Relaxed structures from a DFT study of an adatom of Na on free-standing monolayer 1T-SnS2

They can include metastable forms and reference structures, such as a clean host or a free molecule. Learned potentials proposed many of the starting structures, and made any amorphous part.

A slab (NaS72Sn36, net moment 1 μB), relaxed in HSE06:
109
Lattice="21.9573 0 0 -10.9787 19.0156 0 0 0 19" pbc="T T F"
S 1.882 1.086 7.113
S 20.076 1.087 7.112
S 10.979 16.844 7.113
S 5.499 1.072 7.156
S 9.161 1.062 7.177
S 12.795 1.062 7.176
S 16.458 1.072 7.154
S 0 4.216 7.174
S 3.678 4.227 7.155
S 7.332 4.233 7.169
S 10.979 4.22 7.176
S 14.626 4.233 7.17
S 18.28 4.227 7.156
S -1.821 7.398 7.179
S 1.821 7.399 7.178
S 5.5 7.403 7.176
S 9.144 7.398 7.176
S 12.814 7.398 7.177
S 16.457 7.403 7.178
S 7.318 10.55 7.176
S 10.979 10.55 7.17
S -3.661 10.564 7.183
S 0 10.555 7.183
S 3.66 10.564 7.184
S 14.64 10.551 7.178
S -5.482 13.74 7.179
S -1.837 13.738 7.183
S 1.837 13.738 7.184
S 5.481 13.739 7.178
S 9.158 13.716 7.155
S 12.8 13.717 7.157
S -7.328 16.908 7.176
S -3.661 16.893 7.18
S 0 16.903 7.184
S 3.661 16.893 7.178
S 7.328 16.908 7.172
Sn 0 0.001 8.443
Sn 3.691 0.017 8.59
Sn 7.33 0.002 8.626
Sn 10.979 0 8.633
Sn 14.627 0.002 8.623
Sn 18.267 0.016 8.587
Sn 1.86 3.188 8.588
Sn 5.511 3.182 8.612
Sn 9.155 3.172 8.628
Sn 12.802 3.172 8.629
Sn 16.447 3.181 8.612
Sn 20.098 3.188 8.589
Sn -3.666 6.347 8.626
Sn 0 6.346 8.629
Sn 3.667 6.348 8.624
Sn 7.324 6.342 8.628
Sn 10.979 6.338 8.631
Sn 14.633 6.342 8.63
Sn -5.489 9.508 8.634
Sn -1.83 9.51 8.633
Sn 1.83 9.51 8.634
Sn 5.49 9.507 8.632
Sn 9.148 9.501 8.629
Sn 12.809 9.501 8.63
Sn -7.315 12.667 8.627
Sn -3.658 12.676 8.633
Sn 0 12.677 8.634
Sn 3.658 12.676 8.634
Sn 7.315 12.666 8.624
Sn 10.979 12.652 8.613
Sn -5.483 15.843 8.63
Sn -1.828 15.845 8.634
Sn 1.828 15.845 8.634
Sn 5.483 15.843 8.629
Sn 9.147 15.811 8.587
Sn 12.809 15.811 8.59
S 0 2.098 10.025
S -9.162 17.968 10.025
S 9.162 17.967 10.023
S 3.654 2.11 10.053
S 7.316 2.125 10.077
S 10.978 2.113 10.084
S 14.641 2.124 10.076
S 18.304 2.108 10.052
S -1.822 5.262 10.071
S 1.823 5.262 10.07
S 5.498 5.274 10.076
S 9.142 5.278 10.082
S 12.815 5.278 10.083
S 16.46 5.273 10.078
S 0 8.447 10.086
S -3.659 8.457 10.086
S 3.66 8.457 10.085
S 7.319 8.451 10.084
S 10.978 8.459 10.083
S 14.638 8.451 10.085
S -5.484 11.618 10.087
S -1.836 11.617 10.086
S 1.836 11.617 10.088
S 5.485 11.617 10.085
S 9.16 11.617 10.077
S 12.796 11.618 10.079
S -7.333 14.807 10.072
S -3.663 14.792 10.087
S 0 14.798 10.088
S 3.663 14.792 10.086
S 7.333 14.807 10.069
S 10.978 14.798 10.053
S -5.511 17.963 10.072
S -1.824 17.956 10.086
S 1.825 17.957 10.085
S 5.511 17.963 10.069
Na 0.006 -0.002 11.888

A slab (NaS72Sn36, charge -1, net moment 2 μB), relaxed in r2SCAN+rVV10:
109
Lattice="21.931 0 0 -10.9655 18.9928 0 0 0 19" pbc="T T F"
S 1.88 1.066 7.127
S 20.054 1.071 7.125
S 10.97 16.838 7.121
S 5.5 1.062 7.186
S 9.153 1.052 7.221
S 12.778 1.055 7.221
S 16.431 1.062 7.183
S -0.002 4.23 7.184
S 3.683 4.236 7.173
S 7.326 4.236 7.206
S 10.969 4.222 7.222
S 14.604 4.238 7.214
S 18.253 4.237 7.18
S -1.822 7.385 7.211
S 1.82 7.386 7.204
S 5.498 7.386 7.206
S 9.136 7.379 7.215
S 12.799 7.378 7.222
S 16.434 7.389 7.221
S 7.312 10.543 7.205
S 10.967 10.541 7.205
S 14.626 10.544 7.219
S -3.659 10.561 7.228
S 0 10.554 7.221
S 3.653 10.561 7.214
S -5.473 13.71 7.22
S -1.836 13.715 7.229
S 1.832 13.713 7.223
S 5.473 13.712 7.206
S 9.147 13.68 7.175
S 12.788 13.685 7.184
S -7.314 16.898 7.199
S -3.651 16.882 7.219
S -0.003 16.892 7.228
S 3.652 16.882 7.212
S 7.307 16.897 7.187
Sn 0.001 -0.001 8.471
Sn 3.687 0.017 8.627
Sn 18.243 0.015 8.619
Sn 1.86 3.187 8.615
Sn 20.075 3.186 8.615
Sn 9.137 15.789 8.615
Sn 12.794 15.792 8.626
Sn 7.322 0.002 8.683
Sn 10.966 0 8.696
Sn 14.611 0 8.679
Sn 5.504 3.178 8.659
Sn 9.144 3.167 8.69
Sn 12.789 3.167 8.693
Sn 16.43 3.176 8.665
Sn -3.66 6.34 8.678
Sn 0.002 6.338 8.668
Sn 3.664 6.341 8.666
Sn 7.316 6.335 8.681
Sn 10.966 6.33 8.693
Sn 14.617 6.334 8.693
Sn -5.482 9.496 8.696
Sn -1.826 9.498 8.691
Sn 1.829 9.498 8.683
Sn 5.484 9.496 8.679
Sn 9.138 9.489 8.68
Sn 12.795 9.489 8.689
Sn 10.966 12.637 8.658
Sn -7.306 12.652 8.682
Sn -3.653 12.661 8.697
Sn 0.001 12.662 8.695
Sn 3.654 12.66 8.684
Sn 7.306 12.651 8.667
Sn -5.478 15.825 8.684
Sn -1.826 15.826 8.697
Sn 1.827 15.826 8.692
Sn 5.478 15.822 8.672
S 0 2.086 10.063
S 3.649 2.095 10.109
S 18.295 2.089 10.108
S -1.814 5.26 10.127
S 1.823 5.265 10.123
S 5.489 5.276 10.14
S 3.656 8.436 10.149
S 5.481 11.612 10.148
S 9.149 11.612 10.139
S 12.779 11.615 10.148
S -7.331 14.781 10.139
S 7.326 14.777 10.126
S 10.966 14.767 10.108
S 5.512 17.949 10.13
S -9.155 17.955 10.072
S -5.509 17.956 10.138
S 9.152 17.955 10.064
S 7.303 2.114 10.151
S 10.969 2.103 10.164
S 14.628 2.11 10.152
S 9.129 5.281 10.159
S 12.803 5.278 10.164
S 16.447 5.275 10.151
S -3.653 8.435 10.162
S 0.006 8.423 10.152
S 7.312 8.433 10.151
S 10.963 8.442 10.159
S 14.623 8.432 10.164
S -5.478 11.611 10.164
S -1.833 11.609 10.166
S 1.839 11.607 10.158
S -3.659 14.767 10.164
S 0.001 14.772 10.167
S 3.667 14.764 10.154
S -1.823 17.943 10.165
S 1.827 17.943 10.162
Na 21.908 0.028 11.879

A slab (NaS72Sn36, charge -2, net moment 1 μB), relaxed in r2SCAN+rVV10:
109
Lattice="21.931 0 0 -10.9655 18.9928 0 0 0 19" pbc="T T F"
S 9.136 1.05 7.172
S 1.819 1.054 7.176
S 5.527 1.077 7.158
S 12.802 1.057 7.175
S 16.41 1.066 7.157
S 20.119 1.065 7.178
S -0.005 4.206 7.195
S 3.668 4.229 7.187
S 7.308 4.217 7.173
S 10.975 4.225 7.168
S 14.616 4.215 7.17
S 18.286 4.227 7.184
S -1.833 7.387 7.199
S 1.841 7.395 7.204
S 5.47 7.39 7.195
S 9.148 7.39 7.18
S 12.787 7.382 7.175
S 16.466 7.396 7.188
S -3.657 10.543 7.203
S 3.65 10.543 7.213
S 10.959 10.512 7.169
S 0.012 10.556 7.211
S 7.316 10.555 7.204
S 14.633 10.555 7.194
S -5.497 13.716 7.204
S -1.811 13.719 7.207
S 1.82 13.71 7.211
S 5.502 13.723 7.217
S 9.122 13.703 7.191
S 12.81 13.717 7.192
S -7.312 16.868 7.182
S -3.641 16.882 7.19
S -0.002 16.865 7.193
S 3.663 16.879 7.197
S 7.295 16.865 7.182
S 10.981 16.885 7.194
Sn 0.003 0.02 8.622
Sn 3.708 0.026 8.614
Sn 7.329 0.002 8.647
Sn 14.608 0.001 8.649
Sn 18.231 0.024 8.614
Sn 5.497 3.176 8.647
Sn 9.145 3.166 8.64
Sn 12.793 3.166 8.64
Sn 16.442 3.175 8.645
Sn 10.969 6.326 8.645
Sn 14.624 6.329 8.648
Sn 10.968 12.607 8.632
Sn -9.116 15.815 8.632
Sn 9.121 15.815 8.626
Sn 10.969 -0.001 8.654
Sn -1.831 3.172 8.659
Sn 1.838 3.171 8.659
Sn -3.653 6.332 8.661
Sn 0.004 6.33 8.673
Sn 3.66 6.332 8.666
Sn 7.314 6.329 8.655
Sn -5.477 9.493 8.667
Sn -1.824 9.495 8.675
Sn 1.83 9.495 8.682
Sn 5.484 9.493 8.679
Sn 9.136 9.481 8.658
Sn 12.801 9.482 8.654
Sn -7.302 12.65 8.672
Sn -3.651 12.661 8.677
Sn 0.003 12.66 8.683
Sn 3.657 12.66 8.688
Sn 7.309 12.65 8.683
Sn -5.468 15.829 8.668
Sn -1.821 15.826 8.667
Sn 1.828 15.825 8.674
Sn 5.474 15.827 8.677
S -0.004 2.09 10.125
S 3.678 2.119 10.121
S 7.312 2.108 10.114
S 10.976 2.124 10.117
S 14.613 2.108 10.114
S 18.278 2.122 10.12
S -1.841 5.262 10.138
S 1.848 5.269 10.141
S 5.48 5.264 10.129
S 9.157 5.272 10.118
S 12.784 5.266 10.115
S 16.458 5.273 10.125
S -3.66 8.433 10.14
S 0.008 8.446 10.15
S 3.652 8.43 10.148
S 7.327 8.442 10.139
S 10.963 8.429 10.122
S 14.627 8.444 10.131
S -5.495 11.597 10.146
S 9.134 11.588 10.136
S 12.808 11.596 10.134
S -7.325 14.775 10.136
S -3.646 14.788 10.147
S -0.006 14.771 10.148
S 7.317 14.776 10.143
S 10.983 14.78 10.134
S -9.143 17.933 10.122
S -1.835 17.937 10.129
S 1.841 17.947 10.134
S 5.467 17.941 10.125
S 9.154 17.947 10.124
S -5.46 17.951 10.124
S -1.816 11.606 10.152
S 1.818 11.598 10.157
S 5.504 11.605 10.16
S 3.666 14.789 10.156
Na 10.962 16.888 11.843

A slab (NaS72Sn36, charge -2, net moment 1 μB), relaxed in r2SCAN+rVV10:
109
Lattice="21.931 0 0 -10.9655 18.9928 0 0 0 19" pbc="T T F"
S 1.902 1.085 7.164
S 5.495 1.076 7.232
S 16.439 1.065 7.227
S 20.031 1.099 7.169
S -0.01 4.228 7.238
S 3.688 4.225 7.228
S 18.264 4.225 7.228
S 10.958 10.54 7.25
S 9.15 13.688 7.225
S 12.783 13.698 7.229
S 10.978 16.804 7.163
S -7.318 16.887 7.241
S 7.299 16.888 7.238
S 9.158 1.055 7.258
S 12.773 1.064 7.258
S 7.316 4.232 7.252
S 10.973 4.213 7.258
S 14.599 4.233 7.25
S -1.812 7.391 7.255
S 1.814 7.399 7.257
S 5.499 7.392 7.256
S 9.128 7.393 7.258
S 12.803 7.384 7.257
S 16.432 7.401 7.257
S 0.008 10.545 7.266
S 7.314 10.534 7.255
S 14.632 10.535 7.256
S -3.663 10.556 7.266
S 3.648 10.556 7.265
S -5.465 13.715 7.256
S -1.838 13.725 7.269
S 1.837 13.715 7.266
S 5.465 13.725 7.255
S -3.643 16.869 7.258
S -0.008 16.887 7.267
S 3.66 16.868 7.255
Sn 0.002 0 8.499
Sn 3.687 0.016 8.674
Sn 7.321 0.001 8.725
Sn 10.966 0.001 8.734
Sn 14.612 0.002 8.722
Sn 18.246 0.015 8.673
Sn 1.857 3.184 8.671
Sn 5.502 3.177 8.712
Sn 9.143 3.168 8.73
Sn 12.789 3.167 8.729
Sn 16.431 3.177 8.71
Sn 20.076 3.185 8.673
Sn -3.66 6.339 8.722
Sn 0.001 6.337 8.723
Sn 3.661 6.339 8.723
Sn 7.315 6.335 8.729
Sn 10.966 6.331 8.731
Sn 14.618 6.334 8.729
Sn -5.482 9.497 8.732
Sn -1.827 9.498 8.734
Sn 1.828 9.498 8.734
Sn 5.484 9.497 8.732
Sn 9.138 9.491 8.728
Sn 12.795 9.492 8.728
Sn 10.966 12.641 8.709
Sn -7.305 12.654 8.723
Sn -3.654 12.662 8.736
Sn 0 12.662 8.739
Sn 3.655 12.661 8.734
Sn 7.307 12.653 8.72
Sn -5.478 15.825 8.725
Sn -1.826 15.827 8.737
Sn 1.827 15.827 8.735
Sn 5.479 15.825 8.722
Sn 9.137 15.794 8.669
Sn 12.796 15.793 8.673
S -0.007 2.124 10.127
S -9.122 17.928 10.126
S 9.125 17.938 10.126
S 3.659 2.101 10.162
S 7.3 2.126 10.198
S 10.975 2.107 10.204
S 14.616 2.125 10.196
S 18.295 2.101 10.162
S -1.813 5.251 10.181
S 1.817 5.262 10.183
S 5.498 5.263 10.195
S 9.128 5.278 10.203
S 12.806 5.269 10.2
S 16.435 5.274 10.196
S -3.663 8.449 10.205
S 0.009 8.432 10.204
S 3.651 8.449 10.205
S 7.319 8.438 10.202
S 14.629 8.437 10.202
S 10.959 8.451 10.201
S -5.472 11.598 10.204
S -1.839 11.607 10.21
S 1.841 11.599 10.208
S 5.475 11.608 10.204
S 9.157 11.599 10.192
S 12.776 11.608 10.195
S -7.334 14.79 10.184
S -3.651 14.771 10.206
S -0.006 14.783 10.21
S 3.67 14.771 10.203
S 7.317 14.79 10.181
S 10.977 14.776 10.161
S -5.509 17.949 10.186
S -1.815 17.932 10.206
S 1.819 17.942 10.206
S 5.511 17.937 10.18
Na 21.924 0.002 11.837

A slab (NaS72Sn36, net moment 1 μB), relaxed in HSE06:
109
Lattice="21.9573 0 0 -10.9787 19.0156 0 0 0 19" pbc="T T F"
S 1.884 1.088 7.107
S 20.074 1.088 7.108
S 10.98 16.841 7.107
S 5.504 1.073 7.16
S 9.164 1.063 7.189
S 12.796 1.064 7.189
S 16.455 1.074 7.161
S 0.001 4.219 7.177
S 3.682 4.231 7.161
S 7.335 4.235 7.182
S 10.98 4.221 7.192
S 14.625 4.235 7.183
S 18.277 4.231 7.161
S -1.82 7.402 7.191
S 1.822 7.402 7.191
S 5.503 7.405 7.191
S 9.145 7.399 7.193
S 12.814 7.398 7.193
S 16.456 7.405 7.191
S 7.318 10.549 7.191
S 10.98 10.548 7.183
S 14.641 10.549 7.191
S -3.659 10.565 7.2
S 0.001 10.558 7.203
S 3.661 10.565 7.2
S -5.479 13.738 7.19
S -1.835 13.737 7.202
S 1.837 13.737 7.202
S 5.481 13.738 7.191
S 9.157 13.713 7.161
S 12.802 13.713 7.161
S -7.325 16.907 7.176
S -3.658 16.893 7.19
S 0.001 16.903 7.198
S 3.66 16.893 7.19
S 7.327 16.907 7.176
Sn 0.001 0 8.434
Sn 3.692 0.018 8.587
Sn 7.331 0.002 8.635
Sn 10.98 0.001 8.645
Sn 14.628 0.002 8.635
Sn 18.267 0.018 8.587
Sn 1.861 3.188 8.587
Sn 5.512 3.182 8.619
Sn 9.156 3.172 8.643
Sn 12.803 3.172 8.643
Sn 16.447 3.183 8.62
Sn 20.098 3.189 8.587
Sn -3.666 6.348 8.636
Sn 0.001 6.346 8.638
Sn 3.668 6.348 8.635
Sn 7.325 6.343 8.644
Sn 10.98 6.339 8.648
Sn 14.634 6.343 8.645
Sn -5.489 9.508 8.648
Sn 5.491 9.508 8.648
Sn 9.149 9.502 8.644
Sn 12.81 9.502 8.644
Sn -7.314 12.667 8.635
Sn 7.316 12.667 8.636
Sn 10.98 12.653 8.62
Sn -5.482 15.843 8.637
Sn -1.827 15.846 8.65
Sn 1.829 15.846 8.649
Sn 5.484 15.843 8.637
Sn 9.149 15.811 8.587
Sn 12.81 15.811 8.587
Sn -1.829 9.51 8.651
Sn 1.831 9.51 8.65
Sn -3.657 12.677 8.651
Sn 0.001 12.678 8.657
Sn 3.659 12.677 8.651
S 0.001 2.094 10.02
S -9.164 17.969 10.019
S 9.166 17.969 10.019
S 3.652 2.108 10.054
S 7.314 2.125 10.087
S 10.98 2.113 10.098
S 14.645 2.124 10.088
S 18.307 2.108 10.055
S -1.82 5.257 10.076
S 1.822 5.257 10.076
S 5.497 5.271 10.088
S 9.142 5.277 10.099
S 12.818 5.277 10.099
S 16.462 5.272 10.088
S 0.001 8.444 10.1
S -3.659 8.456 10.1
S 3.661 8.456 10.1
S 7.32 8.452 10.1
S 10.98 8.462 10.099
S 14.639 8.452 10.1
S -5.485 11.619 10.1
S -1.838 11.616 10.107
S 1.84 11.616 10.107
S 5.487 11.619 10.1
S 9.163 11.621 10.088
S 12.797 11.621 10.088
S -7.336 14.811 10.075
S -3.665 14.795 10.1
S 0.001 14.801 10.106
S 3.667 14.795 10.1
S 7.338 14.811 10.076
S 10.98 14.801 10.054
S -5.514 17.965 10.075
S -1.825 17.958 10.098
S 1.827 17.958 10.098
S 5.516 17.965 10.075
Na 21.954 -0.001 11.893

A slab (NaS72Sn36, charge -1), relaxed in HSE06:
109
Lattice="21.9573 0 0 -10.9787 19.0156 0 0 0 19" pbc="T T F"
S 1.839 1.035 7.148
S 16.457 1.031 7.147
S 20.127 1.056 7.147
S 18.315 4.247 7.146
S 14.586 4.255 7.147
S 11.002 16.906 7.147
S 9.149 1.041 7.187
S 5.498 1.062 7.177
S 12.799 1.057 7.177
S -0.014 4.249 7.152
S 7.313 4.24 7.191
S 10.981 4.238 7.185
S 3.711 4.259 7.159
S -1.826 7.378 7.183
S 1.838 7.404 7.193
S 5.495 7.388 7.201
S 9.145 7.396 7.2
S 12.799 7.385 7.183
S 16.462 7.402 7.174
S -3.671 10.575 7.189
S 0.018 10.575 7.202
S 3.646 10.572 7.208
S 7.327 10.563 7.201
S 10.962 10.562 7.188
S 14.652 10.572 7.183
S -5.486 13.715 7.184
S -1.826 13.732 7.197
S 1.83 13.713 7.203
S 5.485 13.722 7.194
S 9.145 13.672 7.158
S 12.808 13.724 7.175
S -7.336 16.913 7.173
S -3.641 16.91 7.186
S -0.015 16.908 7.192
S 3.676 16.909 7.186
S 7.292 16.903 7.153
Sn 3.67 0.002 8.62
Sn 7.322 -0.001 8.637
Sn 10.975 -0.001 8.64
Sn 14.627 0.002 8.625
Sn -1.83 3.19 8.565
Sn 1.876 3.196 8.58
Sn 5.503 3.172 8.634
Sn 9.148 3.169 8.645
Sn 12.794 3.172 8.627
Sn 16.422 3.196 8.572
Sn -3.667 6.347 8.621
Sn 0.007 6.347 8.632
Sn 3.668 6.35 8.645
Sn 10.975 6.341 8.647
Sn 14.629 6.35 8.625
Sn -5.49 9.511 8.636
Sn -1.83 9.509 8.646
Sn 12.808 9.508 8.642
Sn -7.317 12.675 8.634
Sn -3.659 12.678 8.643
Sn 7.314 12.664 8.644
Sn 10.983 12.664 8.632
Sn -9.145 15.836 8.619
Sn -5.489 15.846 8.634
Sn -1.83 15.845 8.645
Sn 1.828 15.846 8.649
Sn 5.485 15.836 8.634
Sn 9.149 15.793 8.58
Sn -10.961 19.005 8.565
Sn 7.301 19.005 8.566
Sn 7.322 6.34 8.656
Sn 1.83 9.511 8.659
Sn 5.489 9.508 8.664
Sn 9.149 9.504 8.655
Sn -0.001 12.678 8.657
Sn 3.657 12.675 8.66
S -0.03 2.095 10.053
S 3.679 2.103 10.074
S 7.303 2.104 10.095
S 10.996 2.106 10.093
S 14.618 2.108 10.07
S 18.326 2.096 10.05
S -1.833 5.262 10.065
S 1.832 5.299 10.082
S 5.487 5.277 10.098
S 9.151 5.297 10.105
S 12.813 5.28 10.085
S 16.463 5.303 10.068
S -3.68 8.434 10.092
S 0.013 8.433 10.104
S 3.645 8.439 10.113
S 7.336 8.441 10.115
S 10.968 8.442 10.104
S 14.652 8.44 10.09
S -5.491 11.621 10.093
S -1.834 11.635 10.104
S 1.827 11.622 10.115
S 5.493 11.639 10.113
S 9.153 11.625 10.096
S 12.808 11.639 10.092
S -7.342 14.784 10.086
S -3.651 14.784 10.096
S -0.015 14.785 10.106
S 3.682 14.787 10.106
S 7.305 14.779 10.083
S 10.997 14.777 10.073
S -9.165 17.968 10.06
S -5.496 17.981 10.087
S -1.831 17.96 10.096
S 1.835 17.985 10.095
S 5.506 17.972 10.067
S 9.15 17.994 10.053
Na 20.124 1.058 11.854

A slab (NaS72Sn36, charge -1), relaxed in HSE06:
109
Lattice="21.9573 0 0 -10.9787 19.0156 0 0 0 19" pbc="T T F"
S 2.072 1.195 7.233
S 19.884 1.198 7.233
S 10.98 16.623 7.234
S 5.541 1.07 7.385
S 9.17 1.066 7.41
S 12.79 1.067 7.412
S 16.416 1.071 7.388
S 7.34 4.237 7.418
S 10.979 4.229 7.434
S 14.618 4.238 7.42
S 0 4.25 7.353
S 3.698 4.263 7.385
S 18.26 4.264 7.387
S -1.83 7.416 7.379
S 1.831 7.416 7.378
S 5.508 7.407 7.41
S 9.153 7.393 7.434
S 12.806 7.393 7.434
S 16.45 7.407 7.412
S 7.319 10.543 7.411
S 10.979 10.541 7.419
S 14.64 10.542 7.411
S -3.662 10.562 7.392
S 0.001 10.569 7.385
S 3.664 10.563 7.392
S -5.471 13.722 7.378
S -1.825 13.731 7.385
S 1.827 13.732 7.386
S 5.473 13.724 7.38
S 9.136 13.682 7.387
S 12.823 13.681 7.386
S -7.297 16.89 7.353
S -3.64 16.892 7.378
S 0.002 16.907 7.393
S 3.643 16.893 7.38
S 7.299 16.891 7.355
Sn 0.001 0 8.473
Sn 3.673 0.012 8.791
Sn 7.331 0 8.843
Sn 14.628 0 8.846
Sn 18.285 0.013 8.792
Sn 1.847 3.174 8.791
Sn 5.498 3.174 8.849
Sn 20.111 3.175 8.792
Sn -3.665 6.348 8.845
Sn 0.001 6.336 8.818
Sn 3.665 6.348 8.843
Sn -1.828 9.507 8.834
Sn 1.83 9.507 8.833
Sn -7.313 12.667 8.844
Sn -3.659 12.678 8.833
Sn 0.001 12.677 8.834
Sn 3.661 12.679 8.834
Sn 7.314 12.668 8.844
Sn -5.49 15.848 8.817
Sn -1.829 15.846 8.833
Sn 1.832 15.846 8.835
Sn 5.493 15.848 8.82
Sn 9.155 15.829 8.792
Sn 12.806 15.828 8.792
Sn 10.979 0 8.858
Sn 9.151 3.17 8.88
Sn 12.807 3.17 8.881
Sn 16.46 3.175 8.852
Sn 7.32 6.34 8.879
Sn 10.979 6.339 8.891
Sn 14.637 6.34 8.881
Sn -5.488 9.508 8.858
Sn 5.49 9.508 8.858
Sn 9.149 9.506 8.88
Sn 12.81 9.506 8.88
Sn 10.979 12.667 8.85
S 3.667 2.116 10.276
S 7.326 2.122 10.314
S 10.979 2.108 10.327
S 14.632 2.122 10.316
S 18.291 2.118 10.278
S 0.001 2.313 10.282
S -1.839 5.294 10.264
S 1.84 5.293 10.263
S 5.5 5.283 10.314
S 9.149 5.282 10.335
S 12.808 5.283 10.336
S 16.458 5.284 10.316
S -3.657 8.463 10.299
S 0.001 8.452 10.281
S 3.659 8.462 10.298
S 7.316 8.454 10.326
S 10.979 8.451 10.335
S 14.643 8.454 10.327
S -5.478 11.616 10.298
S -1.829 11.621 10.286
S 1.831 11.62 10.286
S 5.48 11.616 10.299
S 9.154 11.611 10.315
S 12.805 11.611 10.315
S -7.313 14.775 10.263
S -3.658 14.79 10.281
S 0.001 14.79 10.286
S 3.66 14.79 10.283
S 7.316 14.776 10.264
S 10.98 14.782 10.277
S -8.974 17.858 10.282
S 8.978 17.86 10.282
S -5.473 17.962 10.262
S -1.821 17.953 10.298
S 1.822 17.953 10.299
S 5.476 17.963 10.265
Na 0.005 0 11.767

A slab (NaS72Sn36, charge +1), relaxed in rev-vdW-DF2:
109
Lattice="22.0974 0 0 -11.0487 19.1369 0 0 0 19" pbc="T T F"
S 20.258 1.062 7.049
S 14.705 4.268 7.046
S 1.845 1.079 7.066
S 5.525 1.067 7.076
S 9.204 1.068 7.075
S 12.886 1.069 7.063
S 16.572 1.081 7.053
S 0.018 4.243 7.056
S 18.398 4.246 7.054
S 3.708 4.264 7.051
S 7.372 4.256 7.076
S 11.04 4.258 7.073
S -1.843 7.433 7.057
S 1.848 7.439 7.058
S 5.534 7.444 7.068
S 9.208 7.442 7.079
S 12.882 7.448 7.074
S 16.566 7.443 7.065
S -3.688 10.631 7.066
S 0 10.629 7.055
S 3.688 10.629 7.06
S 7.37 10.623 7.069
S 11.05 10.625 7.078
S 14.727 10.632 7.078
S -5.531 13.824 7.076
S -1.846 13.823 7.064
S 1.844 13.823 7.054
S 5.531 13.818 7.058
S 9.211 13.794 7.053
S 12.888 13.819 7.078
S -7.374 17.015 7.078
S -3.688 17.014 7.075
S -0.002 17.015 7.064
S 3.691 17.017 7.056
S 7.384 17 7.057
S 11.037 17 7.068
Sn 14.717 0 8.539
Sn -1.841 3.205 8.5
Sn 1.889 3.217 8.52
Sn 12.873 3.195 8.548
Sn 16.525 3.218 8.512
Sn -3.689 6.391 8.54
Sn 0.006 6.391 8.538
Sn 3.696 6.392 8.546
Sn 14.719 6.392 8.549
Sn -1.841 9.574 8.541
Sn 1.843 9.573 8.539
Sn 7.362 12.741 8.547
Sn -0.001 12.759 8.539
Sn 3.68 12.755 8.539
Sn 1.837 15.945 8.54
Sn 5.517 15.936 8.538
Sn 9.207 15.893 8.522
Sn -11.035 19.129 8.511
Sn 7.351 19.129 8.501
Sn 3.696 0 8.558
Sn 7.37 -0.001 8.562
Sn 11.044 -0.001 8.552
Sn 5.542 3.195 8.557
Sn 9.207 3.191 8.564
Sn 7.37 6.382 8.564
Sn 11.045 6.382 8.566
Sn -5.526 9.573 8.554
Sn 5.526 9.568 8.553
Sn 9.208 9.564 8.565
Sn 12.889 9.568 8.567
Sn 11.054 12.741 8.559
Sn -7.362 12.754 8.564
Sn -3.682 12.759 8.554
Sn -9.2 15.936 8.559
Sn -5.52 15.945 8.562
Sn -1.842 15.946 8.552
S -0.019 2.119 10.021
S 3.672 2.134 10.034
S 7.364 2.125 10.05
S 11.054 2.123 10.043
S 14.742 2.13 10.021
S 18.429 2.118 10.014
S -1.841 5.298 10.013
S 1.839 5.309 10.023
S 5.519 5.317 10.041
S 12.895 5.313 10.04
S 16.575 5.305 10.023
S -3.678 8.5 10.032
S -0.001 8.502 10.026
S 3.677 8.507 10.034
S 7.362 8.508 10.047
S 14.737 8.503 10.045
S -5.52 11.694 10.044
S -1.837 11.692 10.031
S 1.84 11.696 10.025
S 5.52 11.7 10.034
S 9.204 11.699 10.042
S -7.368 14.888 10.049
S -3.68 14.883 10.042
S 0.004 14.883 10.03
S 3.685 14.887 10.025
S 7.371 14.891 10.024
S 11.037 14.891 10.036
S -9.226 18.085 10.03
S -5.528 18.075 10.048
S -1.838 18.071 10.042
S 1.848 18.073 10.03
S 5.539 18.083 10.013
S 9.204 18.095 10.022
S 9.207 5.315 10.052
S 11.049 8.506 10.053
S 12.891 11.698 10.052
Na 20.243 1.074 11.954
